Relaxed point defects in LiMg2Al5Te10 (I-4)

Each is one defect in a periodic cell, named by the atoms that it adds and removes. Nearby atoms may have rearranged, and its site needn't be the most stable one. Unless it was free, the lattice is the bulk crystal's, which may come from another functional.

Te in place of one Li atom (Al20Li3Mg8Te41, charge +1), loosely relaxed in r2SCAN+rVV10:
72
Lattice="0 0 11.7602 13.9355 0 0 0 13.9355 0" pbc="T T T"
Al 9.703 12.458 0.037
Mg 8.361 2.893 0.078
Mg 5.555 11.043 0.071
Te 13.638 0.719 0.439
Te 0.665 4.752 1.449
Te 13.335 9.126 1.431
Te 6.155 2.136 1.609
Te 10.632 3.452 1.599
Te 5.017 6.218 1.593
Te 8.94 7.678 1.59
Te 3.321 10.438 1.597
Te 7.738 11.794 1.625
Te 2.366 0.632 1.702
Te 11.448 13.198 1.862
Al 6.954 0.004 2.94
Al 9.699 5.539 2.921
Li 0.022 6.948 2.927
Al 4.255 8.368 2.917
Al 1.426 2.743 3.011
Al 12.569 11.096 3.001
Te 9.058 0.818 4.294
Te 13.219 1.941 4.311
Te 3.521 3.634 4.307
Te 7.614 4.791 4.267
Te 6.335 9.141 4.255
Te 10.447 10.258 4.285
Te 0.754 11.956 4.281
Te 4.831 13.138 4.263
Te 11.765 6.324 4.395
Te 2.191 7.591 4.407
Mg 4.125 1.386 5.849
Al 8.366 2.846 5.793
Al 5.544 11.089 5.764
Mg 9.826 12.524 5.793
Mg 12.548 4.118 5.922
Li 6.977 6.976 5.851
Al 0.024 13.91 5.894
Al 2.846 5.551 5.972
Al 11.12 8.359 5.981
Mg 1.411 9.802 5.957
Te 7.608 11.742 7.319
Te 6.348 2.169 7.371
Te 1.984 0.676 7.486
Te 10.296 3.516 7.464
Te 0.793 4.874 7.47
Te 4.82 6.31 7.455
Te 9.137 7.597 7.46
Te 13.126 9.108 7.489
Te 3.676 10.387 7.46
Te 11.979 13.17 7.471
Al 11.163 1.388 8.705
Al 5.557 4.242 8.824
Al 0.004 6.997 8.823
Al 8.384 9.679 8.811
Al 2.717 12.432 8.792
Li 7.013 13.913 8.818
Te 13.282 2.472 9.917
Te 3.458 3.309 10.126
Te 11.778 6.246 10.131
Te 2.165 7.716 10.123
Te 10.477 10.618 10.126
Te 0.675 11.668 10.128
Te 7.696 4.999 10.161
Te 6.252 8.929 10.164
Te 9.19 0.662 10.314
Te 4.809 13.25 10.254
Al 1.473 9.751 11.612
Al 4.241 1.41 11.74
Al 12.478 4.273 11.683
Mg 2.896 5.554 11.688
Mg 11.066 8.406 11.716
Al 6.972 6.964 11.757

Te in place of one Li atom (Al20Li3Mg8Te41, charge +3), relaxed in r2SCAN+rVV10:
72
Lattice="0 0 11.7602 13.9355 0 0 0 13.9355 0" pbc="T T T"
Al 4.241 1.466 0.002
Al 6.966 6.968 0
Al 1.465 9.689 0.006
Mg 8.345 2.922 0.085
Mg 5.592 11.018 0.088
Te 0.673 4.778 1.444
Te 13.262 9.164 1.455
Te 6.146 2.156 1.644
Te 10.606 3.468 1.635
Te 5.012 6.229 1.601
Te 8.919 7.702 1.603
Te 3.33 10.469 1.641
Te 7.789 11.796 1.642
Te 11.583 13.292 1.741
Te 2.362 0.648 1.756
Al 6.966 0.006 2.933
Al 9.686 5.576 2.946
Li 0.002 6.968 2.929
Al 4.252 8.355 2.95
Al 1.382 2.802 3.049
Al 12.556 11.141 3.059
Te 9.106 0.784 4.254
Te 13.179 1.964 4.291
Te 3.522 3.632 4.28
Te 7.616 4.784 4.288
Te 6.323 9.152 4.284
Te 10.414 10.309 4.282
Te 0.765 11.983 4.289
Te 4.833 13.154 4.257
Te 11.759 6.373 4.408
Te 2.175 7.568 4.411
Mg 4.152 1.407 5.839
Al 8.41 2.831 5.771
Al 5.529 11.105 5.77
Mg 9.784 12.531 5.843
Al -0.001 0.003 5.883
Mg 12.528 4.157 5.92
Li 6.97 6.973 5.879
Mg 1.409 9.786 5.919
Al 2.828 5.526 5.986
Al 11.106 8.412 5.985
Te 6.372 2.169 7.348
Te 7.566 11.758 7.349
Te 1.961 0.758 7.473
Te 10.302 3.527 7.475
Te 0.783 4.833 7.503
Te 4.789 6.31 7.464
Te 9.154 7.617 7.472
Te 13.153 9.105 7.5
Te 3.636 10.413 7.478
Te 11.976 13.182 7.475
Al 11.139 1.393 8.71
Al 2.81 12.555 8.707
Al 5.58 4.244 8.811
Al 0.003 6.973 8.825
Al 8.359 9.685 8.813
Li 6.973 13.933 8.832
Te 13.286 2.37 10.004
Te 0.657 11.575 10.016
Te 3.464 3.329 10.12
Te 11.79 6.164 10.121
Te 2.155 7.795 10.111
Te 10.471 10.608 10.121
Te 7.703 5.016 10.156
Te 6.232 8.924 10.16
Te 9.161 0.682 10.311
Te 4.782 13.265 10.316
Mg 2.916 5.592 11.671
Mg 11.018 8.354 11.683
Al 12.471 4.247 11.754
Al 9.691 12.478 11.755
Te 0.004 13.919 11.756

Te in place of one Li atom (Al20Li3Mg8Te41, charge -1), loosely relaxed in r2SCAN+rVV10:
72
Lattice="0 0 11.7602 13.9355 0 0 0 13.9355 0" pbc="T T T"
Li 0.026 0.053 0.046
Mg 2.758 5.571 0.023
Mg 5.629 11.106 0.047
Al 4.123 1.439 0.06
Al 9.856 12.514 0.15
Te 10.534 3.315 1.342
Te 8.897 7.631 1.408
Te 6.203 2.08 1.507
Te 0.5 4.897 1.533
Te 5.024 6.285 1.509
Te 13.436 9.076 1.511
Te 2.178 0.713 1.611
Te 3.424 10.496 1.613
Te 7.827 11.781 1.636
Te 11.818 13.298 1.637
Al 9.223 5.259 2.44
Al 7.022 0.002 2.909
Al 1.346 2.81 2.91
Al 4.325 8.405 2.936
Al 12.603 11.161 2.901
Te 7.239 4.569 4.135
Te 9.142 0.834 4.222
Te 3.447 3.674 4.231
Te 4.907 13.138 4.244
Te 13.192 2.07 4.341
Te 2.209 7.62 4.313
Te 6.412 9.118 4.308
Te 10.557 10.236 4.279
Te 0.775 11.996 4.266
Te 12.767 6.792 4.576
Te 10.178 5.776 4.714
Mg 4.124 1.427 5.735
Mg 9.919 12.534 5.71
Al 0.026 0.037 5.839
Al 8.392 2.831 5.752
Li 7.224 6.93 5.842
Al 5.625 11.112 5.77
Al 2.852 5.619 5.924
Mg 1.46 9.819 5.903
Mg 12.613 4.304 5.985
Al 11.457 8.517 6.093
Te 6.321 2.18 7.329
Te 4.894 6.339 7.35
Te 7.697 11.799 7.286
Te 2.013 0.744 7.426
Te 3.693 10.478 7.44
Te 12.03 13.161 7.432
Te 10.34 3.398 7.497
Te 9.342 7.781 7.527
Te 0.948 4.872 7.584
Te 13.344 9.312 7.738
Li 6.967 13.922 8.746
Al 11.249 1.334 8.801
Al 5.503 4.269 8.768
Al 0.152 7.041 8.85
Al 2.769 12.543 8.78
Al 8.505 9.803 8.87
Te 7.666 5.028 10.041
Te 6.266 9.042 10.042
Te 13.324 2.142 10.137
Te 11.904 6.185 10.077
Te 9.165 0.502 10.216
Te 3.46 3.373 10.175
Te 2.267 7.81 10.199
Te 10.566 10.627 10.258
Te 0.766 11.852 10.264
Te 4.823 13.332 10.271
Mg 8.3 2.777 11.561
Al 12.557 4.148 11.595
Al 6.912 7.023 11.585
Mg 11.222 8.33 11.719
Al 1.486 9.818 11.71

Te in place of one Li atom (Al20Li3Mg8Te41, charge -3), loosely relaxed in r2SCAN+rVV10:
72
Lattice="0 0 11.7602 13.9355 0 0 0 13.9355 0" pbc="T T T"
Mg 5.482 11.213 0.035
Li 0.052 0.137 0.144
Al 7.092 7.026 0.066
Mg 11.448 7.927 0.121
Al 1.342 9.895 0.064
Al 9.758 12.507 0.104
Al 3.608 1.745 0.3
Te 1.694 3.607 0.903
Te 10.274 3.265 1.345
Te 12.963 5.719 1.495
Te 5.907 2.155 1.638
Te 5.114 6.242 1.618
Te 9.093 7.706 1.6
Te 7.683 11.865 1.613
Te 11.693 13.419 1.577
Te 13.329 9.326 1.698
Te 3.362 10.432 1.661
Te 2.247 0.111 1.891
Al 10.318 5.564 2.673
Al 6.836 0.052 2.924
Al 4.212 8.329 2.968
Al 12.433 11.385 2.994
Al 1.61 2.339 3.137
Te 8.022 4.906 4.13
Te 9.035 0.777 4.177
Te 2.049 7.468 4.228
Te 6.287 9.187 4.282
Te 10.379 10.398 4.34
Te 13.218 2.059 4.358
Te 0.617 11.991 4.443
Te 4.843 13.15 4.446
Te 3.553 3.556 4.461
Te 11.901 6.567 4.649
Al 8.474 2.888 5.604
Li 7.047 6.938 5.654
Al 2.835 5.61 5.944
Mg 1.352 9.676 5.853
Al 5.52 11.074 5.885
Mg 9.698 12.598 5.856
Al 13.85 0.058 5.965
Mg 12.622 4.274 6.015
Mg 4.153 1.402 6.051
Al 11.072 8.531 6.1
Te 6.509 2.282 7.276
Te 4.889 6.471 7.29
Te 10.326 3.427 7.37
Te 8.96 7.833 7.403
Te 3.541 10.418 7.497
Te 7.517 11.822 7.47
Te 11.875 13.178 7.505
Te 1.906 0.72 7.559
Te 0.897 4.917 7.577
Te 13.146 9.227 7.581
Al 5.748 4.425 8.627
Al 11.11 1.389 8.803
Al 13.838 7.011 8.827
Li 6.782 0.087 8.859
Al 2.679 12.51 8.883
Al 8.371 9.78 8.974
Te 11.512 6.193 9.663
Te 3.746 3.471 9.891
Te 13.161 2.197 10.128
Te 7.789 5.11 10.129
Te 9.029 0.581 10.264
Te 1.951 7.832 10.285
Te 6.222 8.985 10.273
Te 0.602 11.845 10.285
Te 10.466 10.483 10.362
Te 4.614 13.478 10.382
Al 12.057 4.206 11.404
Mg 3.098 5.658 11.566
Mg 7.985 2.819 11.717

Te in place of one Li atom (Al20Li3Mg8Te41, charge +2, atomic moments summing to 0.6 μB), relaxed in r2SCAN+rVV10:
72
Lattice="0 0 11.7602 13.9355 0 0 0 13.9355 0" pbc="T T T"
Al 6.973 6.962 -0.001
Al 9.67 12.442 0.009
Mg 8.374 2.904 0.08
Mg 5.56 11.032 0.067
Te 13.772 0.481 0.316
Te 0.686 4.728 1.427
Te 13.298 9.119 1.446
Te 6.176 2.154 1.625
Te 10.64 3.453 1.613
Te 5.012 6.227 1.595
Te 8.931 7.687 1.601
Te 3.324 10.461 1.622
Te 7.734 11.788 1.633
Te 2.441 0.63 1.738
Te 11.477 13.177 1.791
Al 6.959 0.008 2.94
Al 9.707 5.555 2.934
Li 0.023 6.921 2.911
Al 4.25 8.364 2.932
Al 1.457 2.755 3.028
Al 12.548 11.089 3.028
Te 9.078 0.806 4.279
Te 13.223 1.945 4.264
Te 3.545 3.645 4.307
Te 7.624 4.789 4.269
Te 6.312 9.149 4.289
Te 10.418 10.267 4.291
Te 0.749 11.96 4.268
Te 4.833 13.148 4.273
Te 11.775 6.347 4.404
Te 2.179 7.576 4.402
Al 8.381 2.839 5.782
Al 5.525 11.104 5.784
Mg 9.796 12.524 5.809
Mg 4.139 1.399 5.853
Mg 12.548 4.12 5.904
Li 6.975 6.966 5.862
Mg 1.41 9.793 5.923
Al 0.005 13.917 5.87
Al 2.844 5.548 5.984
Al 11.114 8.383 5.993
Te 7.586 11.742 7.337
Te 6.359 2.176 7.366
Te 1.956 0.725 7.471
Te 10.307 3.515 7.457
Te 0.791 4.855 7.482
Te 4.808 6.322 7.47
Te 9.147 7.594 7.469
Te 13.148 9.119 7.498
Te 3.631 10.415 7.484
Te 11.974 13.169 7.459
Al 11.138 1.376 8.694
Al 5.57 4.25 8.821
Al 0.004 6.988 8.816
Al 8.367 9.67 8.808
Al 2.739 12.516 8.767
Li 6.996 13.921 8.819
Te 13.273 2.415 9.936
Te 3.464 3.324 10.123
Te 11.787 6.209 10.12
Te 2.145 7.781 10.121
Te 10.467 10.602 10.115
Te 0.628 11.697 10.127
Te 7.706 5.005 10.161
Te 6.241 8.921 10.163
Te 9.173 0.661 10.313
Te 4.792 13.265 10.278
Al 4.271 1.451 11.749
Al 12.479 4.26 11.699
Mg 2.908 5.587 11.669
Mg 11.038 8.378 11.699
Al 1.454 9.748 11.7

Te in place of one Li atom (Al20Li3Mg8Te41, charge -2, atomic moments summing to 0.5 μB), relaxed in r2SCAN+rVV10:
72
Lattice="0 0 11.7602 13.9355 0 0 0 13.9355 0" pbc="T T T"
Al 6.92 6.998 0.027
Mg 11.125 8.361 0.004
Mg 8.243 2.932 0.121
Mg 5.483 11.16 0.072
Al 9.765 12.591 0.096
Li 0.176 0.25 0.183
Al 3.825 1.534 0.235
Te 1.66 3.116 0.938
Te 0.108 5.711 1.337
Te 10.556 3.572 1.542
Te 4.889 6.198 1.501
Te 11.759 13.393 1.544
Te 6.023 2.157 1.623
Te 8.896 7.744 1.601
Te 13.278 9.174 1.61
Te 3.302 10.361 1.616
Te 7.714 11.885 1.599
Te 2.43 13.898 1.963
Al 6.918 0.072 2.94
Al 9.706 5.617 2.945
Al 4.162 8.277 2.949
Al 12.454 11.303 2.918
Al 1.711 2.137 3.291
Te 9.108 0.849 4.19
Te 7.593 4.839 4.238
Te 6.248 9.169 4.242
Te 13.251 1.962 4.345
Te 11.791 6.47 4.335
Te 2.05 7.471 4.318
Te 10.36 10.397 4.254
Te 0.597 11.944 4.42
Te 3.573 3.542 4.509
Te 4.934 13.184 4.468
Al 8.416 2.872 5.698
Li 6.949 7.022 5.766
Mg 9.759 12.606 5.818
Mg 12.588 4.255 5.856
Al 11.059 8.451 5.903
Mg 1.391 9.695 5.877
Al 5.538 11.074 5.857
Al 2.8 5.58 6.005
Al 13.842 13.929 5.985
Mg 4.174 1.387 6.109
Te 6.498 2.234 7.39
Te 10.311 3.583 7.351
Te 4.835 6.434 7.379
Te 9.043 7.731 7.372
Te 13.069 9.2 7.43
Te 7.571 11.789 7.411
Te 0.765 4.926 7.54
Te 3.573 10.443 7.483
Te 1.888 0.711 7.563
Te 11.844 13.262 7.554
Al 5.688 4.386 8.726
Al 11.095 1.534 8.793
Al 13.829 7.089 8.791
Li 6.869 0.015 8.902
Al 8.382 9.728 8.881
Al 2.648 12.497 8.873
Te 11.569 6.33 9.895
Te 3.666 3.452 9.96
Te 2.052 7.91 10.052
Te 13.107 2.31 10.193
Te 7.771 5.102 10.172
Te 6.225 9.001 10.208
Te 10.444 10.628 10.234
Te 9.057 0.709 10.319
Te 0.58 11.87 10.298
Te 4.655 13.399 10.344
Al 12.376 4.455 11.57
Mg 2.616 5.614 11.612
Al 1.311 9.819 11.718

Te in place of one Mg atom (Al20Li4Mg7Te41, charge +2), relaxed in r2SCAN+rVV10:
72
Lattice="0 0 11.7602 13.9355 0 0 0 13.9355 0" pbc="T T T"
Li 13.931 0.045 0.018
Te 5.589 11.101 0.031
Al 9.859 12.524 0.024
Mg 8.395 2.862 0.074
Al 6.997 6.879 0.062
Al 4.097 1.522 0.167
Te 0.625 4.781 1.46
Te 13.305 9.136 1.47
Te 2.163 0.656 1.627
Te 6.185 2.119 1.614
Te 10.617 3.471 1.613
Te 4.967 6.239 1.587
Te 8.934 7.703 1.607
Te 11.743 13.292 1.61
Te 3.201 10.465 1.699
Te 7.945 11.777 1.761
Al 9.69 5.539 2.94
Li 0.002 6.946 2.943
Al 12.517 11.204 2.947
Al 6.956 0.035 3.002
Al 1.411 2.746 2.977
Al 4.265 8.335 2.998
Te 4.817 13.121 4.249
Te 9.117 0.809 4.256
Te 13.195 1.975 4.282
Te 3.505 3.665 4.278
Te 7.606 4.785 4.28
Te 6.334 9.159 4.295
Te 10.434 10.306 4.274
Te 0.732 11.944 4.274
Te 11.752 6.335 4.415
Te 2.169 7.608 4.433
Mg 4.107 1.41 5.79
Al 8.399 2.832 5.785
Li 6.976 6.954 5.847
Al 5.524 11.118 5.79
Mg 9.847 12.556 5.819
Al 13.931 0.008 5.852
Mg 12.545 4.115 5.96
Al 2.826 5.545 5.991
Al 11.101 8.383 5.96
Mg 1.357 9.814 5.97
Te 6.332 2.182 7.332
Te 7.594 11.758 7.334
Te 1.96 0.743 7.445
Te 10.295 3.485 7.484
Te 0.817 4.836 7.51
Te 4.83 6.315 7.466
Te 9.127 7.591 7.455
Te 13.097 9.099 7.506
Te 3.633 10.421 7.488
Te 11.99 13.187 7.467
Al 2.633 12.498 8.727
Li 7.032 0.02 8.779
Al 11.242 1.41 8.788
Al 5.567 4.237 8.834
Al 13.917 6.964 8.805
Al 8.429 9.699 8.761
Te 6.229 8.767 10.048
Te 3.465 3.338 10.141
Te 11.802 6.146 10.128
Te 2.134 7.781 10.107
Te 10.467 10.578 10.148
Te 4.702 13.511 10.148
Te 13.296 2.174 10.167
Te 7.724 4.997 10.151
Te 0.625 11.795 10.19
Te 9.161 0.637 10.285
Al 1.354 9.766 11.6
Al 12.504 4.136 11.663
Mg 2.815 5.581 11.68
Mg 11.079 8.317 11.684

Te in place of one Mg atom (Al20Li4Mg7Te41, charge +1, atomic moments summing to 0.6 μB), loosely relaxed in r2SCAN+rVV10:
72
Lattice="0 0 11.7602 13.9355 0 0 0 13.9355 0" pbc="T T T"
Al 6.984 6.869 0.006
Al 9.898 12.556 0.03
Al 4.111 1.456 0.102
Mg 8.381 2.826 0.08
Te 5.747 10.675 0.335
Te 0.623 4.799 1.454
Te 13.26 9.134 1.455
Te 2.163 0.673 1.609
Te 6.158 2.141 1.601
Te 10.611 3.477 1.603
Te 4.953 6.293 1.573
Te 8.905 7.698 1.59
Te 11.817 13.308 1.584
Te 3.095 10.496 1.697
Te 8.056 11.875 1.795
Al 9.681 5.544 2.93
Li 0.004 6.969 2.939
Al 12.521 11.212 2.944
Al 6.965 0.068 2.974
Al 1.412 2.752 2.959
Al 4.187 8.401 2.958
Te 4.828 13.142 4.23
Te 9.112 0.837 4.264
Te 13.205 1.983 4.285
Te 3.501 3.667 4.271
Te 7.601 4.795 4.281
Te 6.286 9.185 4.256
Te 10.456 10.294 4.288
Te 0.725 11.958 4.29
Te 11.755 6.33 4.401
Te 2.153 7.609 4.456
Mg 4.101 1.41 5.789
Al 8.392 2.844 5.795
Li 6.965 6.986 5.82
Al 5.517 11.138 5.78
Mg 9.832 12.559 5.798
Al 0.001 0.016 5.867
Mg 12.55 4.118 5.955
Al 2.824 5.543 5.986
Al 11.128 8.379 5.961
Mg 1.377 9.836 5.983
Te 6.332 2.158 7.336
Te 7.591 11.771 7.323
Te 9.132 7.6 7.434
Te 1.967 0.746 7.457
Te 10.296 3.51 7.48
Te 0.814 4.84 7.512
Te 4.833 6.304 7.452
Te 13.112 9.098 7.51
Te 3.641 10.456 7.492
Te 11.97 13.209 7.455
Al 8.431 9.708 8.744
Al 11.224 1.425 8.781
Al 5.557 4.219 8.823
Al 13.927 6.969 8.813
Al 2.697 12.536 8.8
Li 6.954 13.921 8.837
Te 6.244 8.735 9.984
Te 3.464 3.345 10.148
Te 11.799 6.154 10.124
Te 2.13 7.796 10.115
Te 10.46 10.587 10.146
Te 0.607 11.794 10.147
Te 13.281 2.18 10.162
Te 7.717 4.946 10.152
Te 9.155 0.632 10.267
Te 4.741 13.358 10.283
Al 1.321 9.788 11.602
Li 0.037 0.036 11.747
Al 12.502 4.145 11.659
Mg 2.824 5.589 11.673
Mg 11.047 8.325 11.678

Te in place of one Al atom (Al19Li4Mg8Te41, charge +3), loosely relaxed in r2SCAN+rVV10:
72
Lattice="0 0 11.7602 13.9355 0 0 0 13.9355 0" pbc="T T T"
Al 6.931 6.874 0.012
Mg 11.024 8.379 0.029
Mg 5.599 11.057 0.068
Al 9.772 12.523 0.111
Li 13.869 13.907 0.107
Te 0.743 4.755 1.41
Te 6.272 2.385 1.475
Te 13.294 9.101 1.502
Te 10.648 3.471 1.645
Te 4.952 6.155 1.572
Te 3.34 10.422 1.575
Te 7.707 11.923 1.629
Te 11.722 13.273 1.649
Te 8.804 7.679 1.696
Te 2.519 0.718 1.774
Al 6.833 0.195 2.745
Al 4.242 8.326 2.846
Al 9.695 5.521 2.993
Li 0.093 6.916 2.958
Al 12.508 11.177 2.956
Al 1.521 2.864 3.099
Te 4.342 13.501 3.689
Te 6.521 9.071 4.081
Te 10.407 10.26 4.24
Te 8.879 0.773 4.284
Te 13.291 1.978 4.268
Te 7.611 4.774 4.328
Te 0.733 11.945 4.267
Te 3.591 3.783 4.359
Te 11.785 6.337 4.402
Te 2.253 7.666 4.463
Mg 9.856 12.542 5.7
Mg 4.072 1.492 5.812
Al 8.392 2.825 5.836
Te 5.475 11.128 5.777
Mg 12.546 4.11 5.938
Li 6.96 6.902 5.921
Al 11.095 8.381 5.95
Al 0.005 13.904 5.857
Mg 1.313 9.826 5.976
Al 2.813 5.618 6.063
Te 6.322 2.147 7.35
Te 2.006 0.606 7.447
Te 11.96 13.179 7.42
Te 10.332 3.465 7.494
Te 0.772 4.883 7.533
Te 4.8 6.345 7.545
Te 9.159 7.522 7.451
Te 13.047 9.156 7.515
Te 7.695 11.644 7.451
Te 3.539 10.143 7.791
Al 11.272 1.383 8.796
Al 5.558 4.224 8.829
Al 13.843 7.017 8.795
Li 6.955 13.927 8.819
Al 8.419 9.488 8.932
Al 2.691 12.473 8.899
Te 3.415 3.311 10.072
Te 7.726 5.011 10.11
Te 2.087 7.907 10.051
Te 9.182 0.591 10.239
Te 13.325 2.149 10.218
Te 11.796 6.187 10.229
Te 6.24 8.88 10.231
Te 10.443 10.6 10.184
Te 0.591 11.815 10.246
Te 4.802 13.273 10.298
Mg 2.888 5.622 11.543
Al 4.348 1.529 11.732
Mg 8.538 2.885 11.703
Al 12.536 4.137 11.701
Al 1.36 9.825 11.704

Te in place of one Al atom (Al19Li4Mg8Te41, charge +2, atomic moments summing to 0.6 μB), relaxed in r2SCAN+rVV10:
72
Lattice="0 0 11.7602 13.9355 0 0 0 13.9355 0" pbc="T T T"
Al 4.25 1.507 0.023
Mg 11.062 8.34 0.012
Li 13.921 0 0.111
Mg 5.586 11.068 0.055
Al 9.8 12.517 0.113
Te 0.692 4.773 1.436
Te 6.219 2.293 1.528
Te 13.303 9.104 1.508
Te 10.632 3.458 1.628
Te 4.975 6.176 1.565
Te 8.859 7.662 1.641
Te 3.323 10.426 1.554
Te 7.733 11.882 1.609
Te 11.746 13.283 1.641
Te 2.375 0.696 1.697
Al 6.864 0.114 2.808
Al 4.212 8.334 2.84
Al 1.483 2.807 3.033
Al 9.696 5.519 2.964
Li 0.066 6.929 2.973
Al 12.507 11.184 2.953
Te 4.463 13.34 3.822
Te 6.452 9.085 4.081
Te 8.943 0.779 4.271
Te 13.259 1.978 4.272
Te 3.555 3.73 4.318
Te 7.617 4.788 4.32
Te 10.415 10.27 4.253
Te 0.726 11.954 4.271
Te 11.772 6.334 4.405
Te 2.234 7.647 4.458
Mg 9.894 12.556 5.729
Mg 4.095 1.443 5.785
Al 8.391 2.823 5.817
Te 5.524 11.187 5.777
Mg 12.546 4.109 5.94
Li 6.955 6.941 5.898
Al 0.011 13.926 5.859
Al 2.82 5.58 6.029
Al 11.094 8.38 5.956
Mg 1.306 9.829 5.962
Te 6.322 2.156 7.342
Te 1.993 0.678 7.446
Te 11.988 13.19 7.444
Te 10.322 3.462 7.487
Te 0.787 4.856 7.515
Te 4.796 6.345 7.51
Te 9.137 7.571 7.451
Te 13.062 9.123 7.516
Te 7.815 11.753 7.523
Te 3.489 10.259 7.733
Al 11.267 1.393 8.805
Al 5.551 4.237 8.819
Al 13.873 6.984 8.803
Li 6.951 0.032 8.864
Al 8.46 9.568 8.931
Al 2.665 12.528 8.885
Te 3.434 3.327 10.094
Te 7.713 4.999 10.121
Te 2.085 7.843 10.094
Te 13.325 2.15 10.211
Te 11.794 6.16 10.191
Te 6.26 8.916 10.194
Te 10.505 10.59 10.216
Te 0.583 11.808 10.237
Te 9.191 0.607 10.271
Te 4.774 13.295 10.304
Mg 2.86 5.598 11.601
Al 12.526 4.131 11.689
Al 6.946 6.909 11.748
Al 1.36 9.804 11.68
Mg 8.466 2.874 11.754

Li in place of one Te atom (Al20Li5Mg8Te39, charge +1), relaxed in r2SCAN+rVV10:
72
Lattice="0 0 11.7602 13.9355 0 0 0 13.9355 0" pbc="T T T"
Mg 8.344 2.996 0.032
Al 4.19 1.462 0.145
Al 9.328 12.811 0.59
Te 8.976 7.56 1.429
Te 13.246 9.18 1.432
Te 0.63 4.819 1.467
Te 2.2 0.654 1.602
Te 6.272 2.07 1.631
Te 10.617 3.503 1.581
Te 4.974 6.201 1.557
Te 11.718 13.329 1.583
Te 3.237 10.452 1.673
Al 7.474 13.773 2.504
Li 8.306 9.883 2.721
Al 1.421 2.738 2.94
Li 13.915 7.006 2.925
Al 4.199 8.323 2.894
Al 12.53 11.286 2.898
Al 9.707 5.52 2.976
Te 5.25 13.044 3.934
Te 9.263 0.86 4.216
Te 3.519 3.649 4.22
Te 13.216 2.006 4.287
Te 7.625 4.815 4.32
Te 6.275 9.019 4.339
Te 10.489 10.413 4.343
Te 0.706 11.993 4.291
Te 11.742 6.386 4.446
Te 2.163 7.601 4.425
Mg 4.241 1.261 5.499
Al 5.63 11.167 5.696
Al 8.397 2.791 5.762
Al 13.929 0.039 5.886
Al 2.813 5.504 5.943
Mg 1.384 9.853 5.946
Mg 9.887 12.69 5.882
Mg 12.519 4.116 5.971
Li 7.025 6.899 6.005
Al 11.102 8.428 6.014
Te 6.293 2.139 7.244
Te 2.107 0.746 7.297
Te 7.625 11.82 7.315
Te 4.761 6.29 7.449
Te 3.698 10.52 7.376
Te 10.275 3.456 7.494
Te 0.801 4.847 7.49
Te 13.111 9.17 7.529
Te 9.157 7.741 7.566
Te 12.027 13.213 7.566
Al 2.782 12.588 8.733
Li 7.033 0.068 8.801
Al 5.51 4.189 8.765
Al 0 6.994 8.776
Al 11.21 1.417 8.888
Al 8.351 9.824 8.903
Te 7.66 5.031 10.053
Te 11.813 6.194 10.099
Te 2.126 7.81 10.11
Te 6.179 8.9 10.109
Te 13.304 2.216 10.18
Te 3.47 3.297 10.162
Te 0.736 11.82 10.151
Te 4.848 13.372 10.273
Te 9.104 0.726 10.383
Te 10.09 10.849 10.566
Mg 5.055 10.939 11.49
Mg 2.818 5.571 11.635
Mg 11.087 8.451 11.557
Al 1.378 9.796 11.648
Al 12.52 4.195 11.66
Al 6.889 6.923 11.686
Li 13.93 0.035 11.757

Li in place of one Te atom (Al20Li5Mg8Te39, charge +3), relaxed in r2SCAN+rVV10:
72
Lattice="0 0 11.7602 13.9355 0 0 0 13.9355 0" pbc="T T T"
Al 4.112 1.303 0.047
Mg 8.454 2.783 0.079
Mg 5.696 11.039 0.08
Al 9.84 12.556 0.097
Te 0.671 4.806 1.385
Te 6.204 1.983 1.494
Te 13.308 9.187 1.515
Te 3.336 10.497 1.488
Te 2.178 0.607 1.597
Te 8.931 7.777 1.579
Te 7.84 11.804 1.631
Te 11.802 13.341 1.581
Te 10.583 3.487 1.678
Li 13.925 6.966 2.84
Al 1.331 2.699 2.851
Al 9.754 5.622 2.905
Li 5.578 4.155 2.99
Al 12.517 11.274 2.961
Al 6.995 13.879 2.991
Al 3.993 8.931 3.375
Te 9.127 0.86 4.202
Te 10.417 10.343 4.248
Te 13.198 1.968 4.283
Te 6.325 9.176 4.307
Te 0.748 11.983 4.278
Te 4.825 13.123 4.253
Te 3.321 3.622 4.378
Te 7.728 4.971 4.418
Te 11.802 6.383 4.402
Te 2.072 7.616 4.471
Al 8.435 2.822 5.777
Al 5.57 11.184 5.85
Mg 9.885 12.616 5.78
Al 0.029 0.004 5.873
Mg 4.09 1.337 5.859
Mg 12.524 4.107 5.902
Al 11.111 8.453 5.926
Li 6.946 7.082 6.007
Mg 1.334 9.915 6.032
Al 2.827 5.603 6.056
Te 6.359 2.195 7.274
Te 7.645 11.872 7.319
Te 1.957 0.71 7.507
Te 10.317 3.545 7.46
Te 0.732 4.984 7.537
Te 4.787 6.369 7.516
Te 9.167 7.685 7.467
Te 13.029 9.262 7.504
Te 3.664 10.411 7.489
Te 12.004 13.245 7.474
Al 5.569 4.242 8.746
Al 11.276 1.474 8.762
Al 13.836 7.177 8.806
Al 8.457 9.813 8.756
Al 2.732 12.486 8.816
Li 6.989 0.074 8.853
Te 3.616 3.197 10.094
Te 7.748 4.845 10.11
Te 6.291 8.939 10.064
Te 13.299 2.273 10.233
Te 11.763 6.215 10.162
Te 2.082 7.693 10.161
Te 10.498 10.674 10.151
Te 0.658 11.73 10.165
Te 9.23 0.655 10.261
Te 4.829 13.209 10.283
Mg 1.554 4.909 10.486
Al 7.626 7.1 11.246
Al 1.36 9.734 11.649
Al 12.429 4.2 11.744
Mg 11.156 8.465 11.688
Li 0.024 13.928 11.726
